Relaxed crystal structures

CuMnP2S6 (C2), relaxed in r2SCAN+rVV10:
{"group": "C2", "cell": {"a": 6.034, "b": 10.13, "c": 6.845, "beta": 109.53}, "sites": [["Cu", "2a", 0, 0, 0], ["Mn", "2a", 0, 0.6558, 0], ["P", "4c", 0.0535, 0.3279, 0.1696], ["S", "4c", 0.245, 0.4925, 0.2601], ["S", "4c", 0.2448, 0.8306, 0.2328], ["S", "4c", 0.2386, 0.1573, 0.2466]]}

MnCuP (Pnma), relaxed in r2SCAN+rVV10:
{"group": "Pnma", "cell": {"a": 6.209, "b": 3.671, "c": 6.985}, "sites": [["Cu", "4c", 0.3728, 0.25, 0.0605], ["Mn", "4c", 0.4618, 0.25, 0.6707], ["P", "4c", 0.2544, 0.25, 0.375]]}

MnCuP (P4/nmm), relaxed in r2SCAN+rVV10:
{"group": "P4/nmm", "origin": 2, "cell": {"a": 3.928, "c": 5.595}, "sites": [["Mn", "2a", 0.75, 0.25, 0], ["Cu", "2b", 0.75, 0.25, 0.5], ["P", "2c", 0.25, 0.25, 0.2539]]}

MnCuP (P42/mmc), relaxed in r2SCAN+rVV10:
{"group": "P4_2/mmc", "cell": {"a": 3.881, "c": 5.689}, "sites": [["Mn", "2e", 0, 0, 0.25], ["Cu", "2f", 0.5, 0.5, 0.25], ["P", "2c", 0, 0.5, 0]]}

MnS (F-43m), relaxed in r2SCAN+rVV10:
{"group": "F-43m", "cell": {"a": 5.515}, "sites": [["Mn", "4a", 0, 0, 0], ["S", "4c", 0.25, 0.25, 0.25]]}

MnCuP (F-43m), relaxed in r2SCAN+rVV10:
{"group": "F-43m", "cell": {"a": 5.571}, "sites": [["Mn", "4a", 0, 0, 0], ["Cu", "4b", 0.5, 0.5, 0.5], ["P", "4c", 0.25, 0.25, 0.25]]}

MnP4 (C2/c), relaxed in r2SCAN+rVV10:
{"group": "C2/c", "cell": {"a": 5.109, "b": 10.542, "c": 5.948, "beta": 112.19}, "sites": [["Mn", "4e", 0, 0.9251, 0.25], ["P", "8f", 0.2662, 0.0781, 0.1723], ["P", "8f", 0.2701, 0.7717, 0.1873]]}

MnS (Fm-3m), relaxed in r2SCAN+rVV10:
{"group": "Fm-3m", "cell": {"a": 5.146}, "sites": [["Mn", "4a", 0, 0, 0], ["S", "4b", 0.5, 0.5, 0.5]]}
